Relaxed crystal structures

BeFeF4 (Cmcm), relaxed in r2SCAN+U:
{"group": "Cmcm", "cell": {"a": 5.343, "b": 7.817, "c": 6.615}, "sites": [["Fe", "4a", 0, 0, 0], ["Be", "4c", 0, 0.3563, 0.25], ["F", "8f", 0, 0.2471, 0.0571], ["F", "8g", 0.2436, 0.4685, 0.25]]}

Fe(BF4)F (C2/c), relaxed in r2SCAN+U:
{"group": "C2/c", "cell": {"a": 6.953, "b": 8.118, "c": 7.234, "beta": 116.09}, "sites": [["Fe", "4b", 0, 0.5, 0], ["B", "4e", 0, 0.1598, 0.25], ["F", "4e", 0, 0.5821, 0.25], ["F", "8f", 0.1613, 0.0606, 0.3932], ["F", "8f", 0.0872, 0.2597, 0.1474]]}

Fe(BF4)F (P4/n), relaxed in r2SCAN+U:
{"group": "P4/n", "origin": 2, "cell": {"a": 6.446, "c": 3.895}, "sites": [["Fe", "2c", 0.25, 0.25, 0.2957], ["B", "2b", 0.25, 0.75, 0.5], ["F", "2c", 0.25, 0.25, 0.7965], ["F", "8g", 0.3109, 0.5819, 0.2951]]}
